Relaxed structures: Pm-3m FeCo(110) on I-43d Bi4Si3O12(110)

6 cells of FeCo(110) on 1 of Bi4Si3O12(110), with [001] along [1-1-1]; the film is strained by +4.5% and +4.5% in the plane and −5.0% along its normal. The learned potential PET-MAD placed the film on the substrate, for up to three pairs of terminations. DFT then relaxed up to 6 Å on each side of the interface, with the rest of the substrate held and the rest of the film rigid, and the same atoms of each slab alone.

The strained slab of Pm-3m FeCo(110) alone (36 Co and 36 Fe atoms), relaxed in r2SCAN+rVV10:
72
Lattice="8.8671 0 0 -2.9557 8.3599 0 0 0 23.04" pbc="T T F"
Co 1.299 0.82 6.718
Co 4.254 0.82 6.718
Co 7.21 0.82 6.718
Fe -0.179 2.908 6.665
Fe 2.776 2.908 6.665
Fe 5.732 2.908 6.665
Co -1.657 5 6.718
Co 1.299 5 6.718
Co 4.254 5 6.718
Fe -0.179 7.088 6.665
Fe 2.777 7.088 6.665
Fe 5.732 7.088 6.665
Fe -0.179 0.821 8.563
Fe 2.776 0.821 8.563
Fe 5.732 0.821 8.563
Co 1.299 2.911 8.589
Co 4.254 2.911 8.589
Co 7.21 2.911 8.589
Fe -0.179 5.001 8.563
Fe 2.777 5.001 8.563
Fe 5.732 5.001 8.563
Co -1.657 7.091 8.589
Co 1.299 7.091 8.589
Co 4.254 7.091 8.589
Co 1.299 0.818 10.533
Co 4.254 0.818 10.533
Co 7.21 0.818 10.533
Fe -0.179 2.908 10.529
Fe 2.776 2.908 10.529
Fe 5.732 2.908 10.529
Co -1.657 4.998 10.533
Co 1.299 4.998 10.533
Co 4.254 4.998 10.533
Fe -0.179 7.088 10.529
Fe 2.776 7.088 10.529
Fe 5.732 7.088 10.529
Fe -0.179 0.819 12.47
Fe 2.776 0.819 12.47
Fe 5.732 0.819 12.47
Co 1.299 2.909 12.47
Co 4.254 2.909 12.47
Co 7.21 2.909 12.47
Fe -0.179 4.999 12.47
Fe 2.776 4.999 12.47
Fe 5.732 4.999 12.47
Co -1.657 7.089 12.47
Co 1.299 7.089 12.47
Co 4.254 7.089 12.47
Co 1.299 0.819 14.37
Co 4.254 0.819 14.37
Co 7.21 0.819 14.37
Fe -0.179 2.909 14.37
Fe 2.776 2.909 14.37
Fe 5.732 2.909 14.37
Co -1.657 4.999 14.37
Co 1.299 4.999 14.37
Co 4.254 4.999 14.37
Fe -0.179 7.089 14.37
Fe 2.776 7.089 14.37
Fe 5.732 7.089 14.37
Fe -0.179 0.819 16.271
Fe 2.776 0.819 16.271
Fe 5.732 0.819 16.271
Co 1.299 2.909 16.271
Co 4.254 2.909 16.271
Co 7.21 2.909 16.271
Fe -0.179 4.999 16.271
Fe 2.776 4.999 16.271
Fe 5.732 4.999 16.271
Co -1.657 7.089 16.271
Co 1.299 7.089 16.271
Co 4.254 7.089 16.271
